Relaxed structures from a DFT study of interstitial H in amorphous In-Ga-Zn oxide (In:Ga:Zn = 2:2:1)

They can include metastable forms and reference structures, such as a clean host or a free molecule. Learned potentials proposed many of the starting structures, and made any amorphous part.

A periodic cell (Ga28HIn28O98Zn14, charge -1), relaxed in HSE06:
169
Lattice="12.8972 0 0 0 12.8972 0 0 0 12.8972" pbc="T T T"
O 10.319 4.996 0.142
O 9.531 2.35 0.169
O 9.204 7.932 0.344
Zn 1.015 12.335 0.32
Ga 8.095 3.556 0.369
O 7.164 10.208 0.56
O 2.007 0.976 0.739
In 5.483 1.366 0.75
Ga 11.309 3.528 0.764
Ga 10.584 6.747 0.77
O 11.768 10.608 0.883
O 4.901 12.188 0.852
O 12.185 7.579 1.143
O 0.091 4.55 1.214
Ga 10.144 11.428 1.169
Ga 4.304 4.486 1.257
O 1.909 8.54 1.502
Ga 8.254 9 1.475
O 7.232 0.68 1.583
O 4.207 2.731 1.704
O 5.933 5.373 1.676
In 3.322 11.132 1.74
Zn 6.741 11.755 1.713
O 2.882 5.506 1.819
Zn 0.141 9.455 1.819
O 4.533 9.362 2.042
O 1.253 11.224 2.075
O 10.161 0.071 2.212
O 8.218 3.696 2.206
O 9.409 10.19 2.295
Zn 2.584 1.747 2.36
In 8.84 1.698 2.36
O 10.909 3.051 2.522
Ga 1.34 4.766 2.536
O 10.46 6.276 2.65
In 3.168 7.529 2.761
Ga 12.121 7.02 2.931
O 7.261 8.382 2.867
O 1.431 3.077 3.256
Zn 9.635 4.652 3.274
Ga 5.896 9.524 3.342
O 12.837 0.614 3.395
Ga 6.233 5.658 3.44
O 3.129 12.656 3.356
O 12.207 8.837 3.532
O 0.728 6.163 3.577
O 6.494 11.256 3.555
Ga 1.295 12.313 3.632
Ga 11.148 0.035 3.763
O 4.646 6.565 3.85
Zn 10.393 9.726 3.901
In 12.353 2.717 4.095
O 7.613 1.379 4.266
O 2.491 8.566 4.402
O 5.947 4.137 4.489
O 7.575 6.223 4.497
O 10.647 11.489 4.711
O 10.756 1.481 4.851
Ga 6.103 2.359 4.915
O 11.671 4.714 4.98
Zn 7.494 12.248 4.96
H 2.021 1.036 5.065
O 9.838 8.33 5.063
O 5.776 8.92 5.086
In 0.591 9.2 5.113
O 0.949 11.26 5.074
O 9.036 4.068 5.182
In 7.804 8.192 5.184
O 4.403 1.854 5.293
Zn 2.348 2.67 5.308
O 2.508 4.62 5.25
In 3.843 12.762 5.508
In 0.627 5.39 5.719
In 4.053 5.78 5.696
In 8.987 2.037 5.804
O 4.1 10.7 5.806
Ga 3.409 9.037 5.93
O 0.441 3.001 5.998
O 0.033 7.428 6.088
In 7.255 4.95 6.171
O 7.854 10.271 6.158
Ga 10.44 4.568 6.312
Ga 5.927 10.451 6.283
O 5.979 12.393 6.302
O 8.742 0.123 6.565
O 6.884 2.556 6.661
In 11.022 7.974 6.696
In 10.585 11.912 6.737
O 3.921 7.523 6.816
O 11.93 10.055 6.825
O 1.797 9.347 6.952
O 5.352 5.053 7.096
O 7.42 7.133 7.091
In 0.957 11.483 7.163
O 2.62 12.702 7.237
Zn 12.304 2.048 7.288
O 10.389 6.067 7.322
O 10.312 2.967 7.369
O 12.264 0.095 7.578
O 1.392 5.883 7.668
Zn 5.619 7.592 7.776
In 7.112 0.424 7.931
Ga 1.333 7.766 7.921
In 5.103 3.208 7.967
O 8.22 4.764 8.036
O 5.923 9.595 7.964
O 3.052 2.873 8.306
Ga 8.806 6.612 8.274
O 9.638 8.412 8.27
In 8.223 10.033 8.289
O 9.973 11.198 8.553
O 5.31 1.2 8.779
Ga 9.053 3.329 8.785
O 12.581 8.008 8.829
In 3.242 0.751 8.931
In 1.59 4.234 8.941
In 11.546 9.885 8.943
O 0.038 2.649 9.041
O 0.492 11.095 9.226
O 7.141 11.645 9.212
O 8.03 1.918 9.288
O 2.41 8.408 9.42
Zn 5.338 10.752 9.377
O 5.414 7.438 9.723
In 12.736 0.285 9.86
O 3.161 5.605 9.906
O 3.673 11.621 9.874
O 5.445 3.656 9.997
O 8.361 6.609 10.119
O 10.04 4.04 10.208
O 1.782 0.777 10.342
O 10.967 1.348 10.297
O 0.014 4.894 10.291
Ga 3.638 7.347 10.295
Ga 11.736 3.172 10.386
In 2.09 10.323 10.425
O 7.975 9.306 10.495
In 12.612 6.99 10.593
Ga 6.96 7.747 10.627
In 6.31 1.877 10.674
Ga 4.065 4.38 10.902
O 11.016 9.662 10.896
Ga 9.485 5.467 11.299
O 10.733 6.869 11.378
Zn 9.594 8.496 11.358
O 5.501 10.612 11.425
O 7.462 0.356 11.508
In 7.57 11.176 11.503
In 9.474 0.848 11.596
O 2.587 3.502 11.602
O 4.513 0.954 11.672
O 0.735 9.285 11.708
O 12.7 12.165 11.74
Ga 4.274 11.987 11.822
Zn 2.519 1.597 11.928
O 1.225 6.59 11.941
O 3.591 8.263 11.938
Ga 12.16 10.45 12.014
O 12.287 3.001 12.155
In 0.916 4.543 12.23
O 7.882 5.094 12.261
O 4.686 5.163 12.439
O 6.432 7.626 12.391
O 9.507 11.781 12.387
O 2.713 11.181 12.45
O 6.535 2.825 12.604
Ga 1.879 8.119 12.655
Ga 6.345 5.887 12.839
Zn 5.264 9.177 12.845

A periodic cell (Ga28HIn28O98Zn14, charge -1), relaxed in r2SCAN:
169
Lattice="12.8972 0 0 0 12.8972 0 0 0 12.8972" pbc="T T T"
O 9.368 2.314 0.119
O 10.196 4.962 0.229
Ga 7.973 3.556 0.389
O 9.257 7.834 0.371
O 7.261 10.211 0.446
Zn 0.584 12.472 0.62
In 5.253 1.383 0.747
Ga 11.277 3.51 0.736
O 1.829 0.972 0.761
O 11.957 10.832 0.807
O 4.802 12.153 0.836
Ga 10.68 6.674 0.88
Ga 10.189 11.462 0.982
Ga 4.16 4.513 1.091
O 12.8 4.698 1.089
O 12.184 7.644 1.35
O 2.001 8.731 1.436
Ga 8.306 8.982 1.405
In 3.19 10.802 1.44
Zn 6.722 11.758 1.431
O 4.011 2.791 1.624
O 5.795 5.342 1.633
O 2.73 5.53 1.631
Zn 0.121 9.474 1.777
O 6.944 0.774 1.861
O 4.676 9.404 1.879
O 10.121 0.007 2.108
O 9.535 10.168 2.091
O 8.144 3.703 2.23
O 1.357 11.27 2.19
In 8.989 1.758 2.309
Zn 2.453 1.812 2.402
O 10.956 2.813 2.41
Ga 1.174 4.803 2.374
O 10.527 6.218 2.776
In 2.825 7.386 2.84
O 7.293 8.487 2.837
O 1.279 3.178 3.12
O 12.702 0.453 3.208
Ga 5.913 9.646 3.236
Ga 12.039 7.213 3.253
Zn 9.125 5.025 3.358
Ga 5.976 5.587 3.43
O 0.875 6.294 3.446
O 6.658 11.362 3.414
O 12.177 9.15 3.496
Ga 11.008 0.001 3.731
Ga 6.279 0.464 3.673
Ga 1.262 12.368 3.717
O 2.82 0.399 3.783
O 4.463 6.628 3.836
Zn 10.312 9.782 3.804
In 12.408 2.559 4.059
O 8.085 0.873 4.169
O 7.558 6.087 4.227
O 2.395 8.75 4.342
O 5.602 4.308 4.71
O 10.291 11.521 4.728
O 9.718 8.277 4.801
O 10.78 1.413 4.908
In 7.697 8.088 5.026
O 5.715 9.025 4.977
Zn 8.191 11.885 5.118
O 9.05 4.064 5.178
O 11.951 4.377 5.248
In 0.484 9.326 5.187
O 0.778 11.405 5.184
H 4.755 2.802 5.272
O 12.454 7.351 5.345
In 4.235 0.075 5.421
O 2.412 4.528 5.482
In 0.683 5.604 5.596
In 4.081 5.648 5.714
In 8.918 1.976 5.782
O 0.612 2.078 5.814
Ga 3.465 9.066 5.816
O 4.085 10.784 5.927
O 4.308 2.261 5.968
In 7.196 4.8 6.138
O 7.902 10.177 6.105
Zn 2.348 2.657 6.211
Ga 10.485 4.469 6.323
Ga 5.949 10.459 6.293
O 6.175 12.338 6.35
In 10.816 7.961 6.499
O 3.917 7.535 6.743
O 11.801 9.9 6.693
O 8.916 0.096 6.767
In 10.733 11.912 6.792
O 7.44 7.038 6.926
O 1.792 9.346 6.906
O 2.775 0.156 7.045
O 7.176 2.495 6.983
Zn 12.235 2.016 7.217
O 10.4 6.035 7.234
In 1.249 11.677 7.17
O 5.374 5.151 7.28
O 10.286 2.899 7.389
O 1.368 6.1 7.557
O 12.361 0.046 7.652
Zn 5.633 7.434 7.73
In 5.158 3.161 7.875
O 6.021 9.522 7.946
In 7.188 0.464 7.959
O 8.203 4.754 8.047
Ga 1.614 7.873 8.052
O 2.963 2.978 8.229
Ga 8.81 6.541 8.221
O 9.621 8.337 8.208
In 8.277 9.999 8.277
O 10.076 11.113 8.595
O 5.353 1.184 8.818
Ga 8.988 3.282 8.774
O 12.773 8.025 8.811
In 3.293 0.816 8.948
O 12.876 2.856 8.853
In 1.522 4.407 8.861
In 11.646 9.789 8.86
O 0.604 11.044 9.113
O 7.218 11.633 9.227
Zn 5.372 10.724 9.302
O 2.681 8.497 9.436
O 8.157 1.852 9.612
O 5.519 7.358 9.7
O 3.725 11.669 9.745
In 12.703 0.243 9.825
O 3.124 5.641 9.861
O 5.392 3.613 9.957
O 8.457 6.594 10.107
O 1.729 0.873 10.236
O 10.995 1.377 10.218
O 10.021 4.05 10.185
Ga 11.721 3.213 10.287
O 0.012 4.998 10.262
Ga 3.783 7.31 10.346
In 2.149 10.361 10.385
O 8.077 9.263 10.478
In 12.635 7.117 10.65
Ga 7.053 7.708 10.613
In 6.238 1.864 10.738
Ga 4.006 4.347 10.827
O 11.155 9.495 10.87
Ga 9.491 5.432 11.343
In 9.33 0.952 11.389
Zn 9.656 8.422 11.393
O 5.525 10.581 11.35
In 7.63 11.164 11.383
O 10.8 6.798 11.48
O 4.38 0.95 11.641
O 2.587 3.472 11.648
O 0.798 9.213 11.641
O 7.294 0.309 11.72
O 12.834 12.134 11.657
Ga 4.322 11.974 11.752
Zn 2.343 1.537 11.94
Ga 12.264 10.434 11.92
O 1.254 6.596 11.982
O 3.708 8.186 11.987
O 12.245 3.016 12.079
In 0.889 4.544 12.169
O 7.802 5.048 12.204
O 9.591 11.824 12.185
O 4.631 5.242 12.315
O 2.773 11.091 12.285
O 6.523 7.625 12.385
Ga 1.979 8.103 12.63
O 6.38 2.834 12.664
Ga 6.296 5.887 12.814
Zn 5.355 9.161 12.809

A periodic cell (Ga28HIn28O98Zn14, charge -1), relaxed in HSE06:
169
Lattice="12.8972 0 0 0 12.8972 0 0 0 12.8972" pbc="T T T"
O 9.368 2.316 0.108
O 10.256 5.003 0.199
Ga 7.969 3.536 0.38
O 9.278 7.85 0.364
O 7.291 10.232 0.436
Zn 0.59 12.479 0.629
In 5.262 1.389 0.736
Ga 11.294 3.529 0.735
O 1.826 0.982 0.753
O 11.977 10.848 0.805
O 4.799 12.172 0.834
Ga 10.655 6.684 0.928
Ga 10.206 11.476 0.98
Ga 4.164 4.509 1.102
O 12.836 4.669 1.093
O 12.168 7.637 1.375
O 2.009 8.708 1.441
Ga 8.328 9.005 1.393
In 3.203 10.807 1.432
Zn 6.71 11.766 1.428
O 4.022 2.783 1.617
O 5.794 5.338 1.642
O 2.732 5.512 1.656
Zn 0.123 9.469 1.787
O 6.94 0.79 1.859
O 4.704 9.449 1.863
O 10.124 0.011 2.118
O 9.569 10.172 2.081
O 8.167 3.69 2.212
O 1.384 11.267 2.193
In 9.006 1.762 2.304
Zn 2.458 1.803 2.402
O 10.973 2.807 2.396
Ga 1.181 4.783 2.394
O 10.515 6.22 2.801
O 7.317 8.495 2.813
In 2.783 7.363 2.861
O 1.282 3.165 3.146
O 12.703 0.437 3.24
Ga 5.943 9.651 3.223
Ga 12.035 7.209 3.273
Zn 9.098 5.022 3.368
Ga 5.954 5.601 3.436
O 6.678 11.366 3.404
O 0.857 6.273 3.46
O 12.184 9.143 3.51
Ga 11.001 0.014 3.742
Ga 6.287 0.466 3.669
Ga 1.265 12.352 3.726
O 2.813 0.389 3.794
O 4.435 6.624 3.835
Zn 10.32 9.793 3.808
In 12.409 2.555 4.07
O 8.091 0.886 4.162
O 7.541 6.09 4.216
O 2.363 8.717 4.364
O 5.593 4.322 4.712
O 10.306 11.533 4.745
O 9.712 8.296 4.812
O 10.763 1.44 4.89
In 7.703 8.076 5.015
O 5.771 9.022 4.955
Zn 8.187 11.895 5.127
O 9.032 4.066 5.189
In 0.469 9.316 5.207
O 0.796 11.382 5.193
H 4.747 2.786 5.275
O 11.949 4.367 5.275
In 4.24 0.064 5.409
O 12.434 7.348 5.356
O 2.397 4.565 5.507
In 0.659 5.609 5.621
In 4.083 5.649 5.718
In 8.906 1.98 5.78
O 0.604 2.074 5.823
Ga 3.431 9.062 5.828
O 4.104 10.755 5.877
O 4.293 2.251 5.964
In 7.177 4.794 6.139
O 7.913 10.189 6.117
Zn 2.34 2.682 6.192
Ga 10.467 4.471 6.328
Ga 5.959 10.447 6.276
O 6.167 12.326 6.356
In 10.794 7.967 6.507
O 3.937 7.535 6.72
O 11.798 9.887 6.708
O 8.919 0.108 6.768
In 10.717 11.906 6.803
O 7.422 7.017 6.904
O 1.782 9.329 6.915
O 7.162 2.473 6.974
O 2.792 0.108 7.052
Zn 12.229 2.019 7.227
O 10.384 6.041 7.223
In 1.225 11.697 7.169
O 5.36 5.115 7.272
O 10.277 2.9 7.385
O 1.341 6.103 7.581
O 12.344 0.037 7.663
Zn 5.637 7.47 7.723
In 7.181 0.459 7.946
In 5.144 3.145 7.874
O 6.024 9.534 7.938
O 8.208 4.738 8.021
Ga 1.589 7.875 8.072
O 2.953 2.972 8.222
Ga 8.787 6.532 8.208
O 9.581 8.327 8.193
In 8.274 10 8.27
O 10.076 11.09 8.58
O 5.347 1.175 8.811
Ga 8.989 3.281 8.772
O 12.764 8.038 8.839
In 3.296 0.799 8.934
O 12.869 2.867 8.857
In 1.529 4.399 8.861
In 11.662 9.806 8.871
O 0.618 11.05 9.109
O 7.232 11.634 9.22
Zn 5.388 10.735 9.306
O 2.671 8.497 9.44
O 8.155 1.858 9.607
O 5.509 7.385 9.693
In 12.712 0.254 9.835
O 3.728 11.664 9.754
O 3.121 5.638 9.883
O 5.366 3.585 9.954
O 8.401 6.556 10.083
O 1.737 0.884 10.214
O 11.004 1.37 10.233
O 10.021 4.048 10.182
Ga 11.717 3.209 10.291
O 0.036 4.985 10.264
Ga 3.781 7.313 10.338
In 2.157 10.363 10.384
O 8.074 9.26 10.48
In 12.624 7.07 10.63
Ga 7.049 7.706 10.608
In 6.238 1.853 10.723
Ga 4.008 4.345 10.838
O 11.152 9.561 10.87
Ga 9.487 5.445 11.326
In 9.329 0.959 11.387
O 10.763 6.824 11.366
Zn 9.674 8.454 11.381
O 5.54 10.591 11.355
In 7.643 11.167 11.378
O 4.392 0.945 11.64
O 0.815 9.239 11.649
O 7.305 0.307 11.688
O 2.586 3.481 11.662
O 12.853 12.147 11.654
Ga 4.333 11.974 11.753
Zn 2.354 1.538 11.93
Ga 12.289 10.451 11.921
O 1.21 6.606 11.999
O 3.699 8.167 11.984
O 12.245 3.032 12.075
In 0.895 4.546 12.171
O 7.825 5.057 12.242
O 9.589 11.85 12.197
O 4.649 5.22 12.328
O 2.797 11.078 12.283
O 6.517 7.614 12.376
O 6.391 2.819 12.642
Ga 1.972 8.104 12.624
Ga 6.304 5.884 12.828
Zn 5.358 9.156 12.801

A periodic cell (Ga28In28O98Zn14), relaxed in r2SCAN:
168
Lattice="12.8972 0 0 0 12.8972 0 0 0 12.8972" pbc="T T T"
O 9.291 2.272 0.219
O 10.249 4.999 0.279
O 9.268 7.923 0.435
O 7.196 10.192 0.429
Zn 0.945 12.474 0.387
Ga 7.897 3.503 0.48
O 2.046 1.032 0.81
In 5.082 1.373 0.808
Ga 11.392 3.626 0.826
O 11.788 10.634 0.834
O 4.699 12.098 0.775
Ga 10.667 6.73 0.903
Ga 10.168 11.486 1.048
Ga 4.234 4.569 1.116
O 0.025 4.74 1.151
O 12.232 7.602 1.328
Zn 6.571 11.762 1.335
O 1.964 8.753 1.422
In 3.176 10.711 1.418
Ga 8.279 9.052 1.45
O 5.889 5.372 1.619
O 3.999 2.882 1.698
O 2.814 5.614 1.65
Zn 0.103 9.456 1.739
O 4.585 9.212 1.837
O 10.27 0.061 2.148
O 6.617 0.75 2.099
O 1.347 11.33 2.102
O 9.367 10.321 2.235
O 8.182 3.68 2.311
In 9.167 1.823 2.382
Ga 1.297 4.867 2.439
Zn 2.475 1.884 2.502
O 11.041 2.91 2.471
O 10.54 6.284 2.811
In 2.958 7.482 2.808
O 7.274 8.411 2.826
O 1.338 3.248 3.211
Ga 12.112 7.192 3.223
Ga 5.816 9.462 3.185
O 6.391 11.217 3.221
O 12.855 0.589 3.363
Zn 9.19 5.039 3.398
Ga 6.097 5.67 3.411
O 0.941 6.361 3.487
O 12.195 9.129 3.48
Ga 1.353 12.359 3.663
Ga 6.53 0.086 3.825
Ga 11.167 0.057 3.768
O 2.973 0.331 3.769
O 4.589 6.727 3.811
Zn 10.372 9.804 3.785
O 8.248 0.75 4.153
In 12.453 2.67 4.153
O 7.679 6.135 4.247
O 2.511 8.86 4.312
O 5.703 4.412 4.679
O 10.502 11.554 4.776
O 10.796 1.483 4.894
O 9.736 8.441 4.932
In 7.733 8.108 5.029
O 5.734 9.037 4.983
In 0.565 9.335 5.111
O 0.917 11.393 5.148
Zn 8.554 11.899 5.147
O 9.072 4.067 5.209
O 11.914 4.517 5.219
O 12.532 7.422 5.412
O 2.463 4.627 5.474
In 0.711 5.632 5.643
O 6.008 12.554 5.58
In 3.871 0.068 5.69
In 4.189 5.648 5.664
In 8.956 2.008 5.799
O 0.611 2.337 5.949
Ga 3.472 9.081 5.887
O 4.189 2.067 6.113
O 7.866 10.369 6.052
Ga 5.96 10.569 6.11
O 4.091 10.809 6.07
Zn 2.419 2.774 6.193
In 7.206 4.811 6.155
Ga 10.492 4.521 6.361
In 10.913 8.019 6.559
O 3.954 7.527 6.725
O 8.922 0.135 6.807
O 11.921 10.039 6.786
O 1.77 9.297 6.909
In 10.764 11.968 6.892
O 7.236 2.46 7.007
O 7.441 7.108 6.951
In 1.024 11.507 7.236
Zn 12.269 2.081 7.338
O 5.391 5.082 7.287
O 10.411 6.099 7.252
O 2.516 12.886 7.276
O 10.326 2.944 7.433
O 1.299 6.073 7.636
O 12.339 0.113 7.724
Zn 5.644 7.546 7.691
In 5.104 3.068 7.775
O 6.038 9.665 7.839
O 8.251 4.784 8.032
In 7.302 0.595 8.103
Ga 1.508 7.854 8.078
Ga 8.82 6.587 8.226
O 9.622 8.413 8.2
In 8.223 10.04 8.252
O 2.939 2.985 8.357
O 9.996 11.157 8.624
O 5.346 1.109 8.813
Ga 9.014 3.331 8.816
O 12.664 8.026 8.81
In 11.528 9.796 8.937
In 3.23 0.857 9
O 0.013 2.768 9.037
In 1.515 4.396 8.952
O 0.463 11.044 9.238
O 7.176 11.698 9.185
Zn 5.325 10.771 9.256
O 2.594 8.511 9.429
O 5.484 7.498 9.647
O 8.168 1.905 9.673
O 3.677 11.661 9.777
In 12.697 0.3 9.909
O 5.406 3.579 9.911
O 3.152 5.683 9.853
O 8.435 6.603 10.109
O 10.029 4.07 10.237
O 10.963 1.389 10.322
O 12.865 5.006 10.305
Ga 3.754 7.362 10.31
O 1.738 0.79 10.384
Ga 11.71 3.215 10.395
O 8.045 9.301 10.445
In 2.085 10.363 10.387
Ga 7.034 7.735 10.56
In 12.58 7.12 10.665
In 6.196 1.873 10.787
Ga 4.058 4.384 10.777
O 11.066 9.534 10.918
O 5.486 10.599 11.322
Ga 9.485 5.434 11.392
Zn 9.59 8.456 11.444
In 7.591 11.174 11.379
In 9.311 0.948 11.483
O 10.744 6.838 11.508
O 4.368 0.959 11.646
O 2.593 3.542 11.576
O 0.731 9.22 11.65
O 7.262 0.308 11.742
Ga 4.241 11.975 11.714
O 12.723 12.169 11.767
O 1.261 6.62 11.936
Zn 2.397 1.661 11.96
O 3.668 8.251 11.951
Ga 12.197 10.443 11.969
O 12.279 3.046 12.171
In 0.924 4.59 12.194
O 7.831 4.984 12.245
O 4.677 5.237 12.305
O 6.535 7.621 12.332
O 2.633 11.167 12.295
O 9.52 11.832 12.265
Ga 1.941 8.123 12.614
Zn 5.348 9.139 12.74
O 6.316 2.784 12.754
Ga 6.342 5.893 12.786
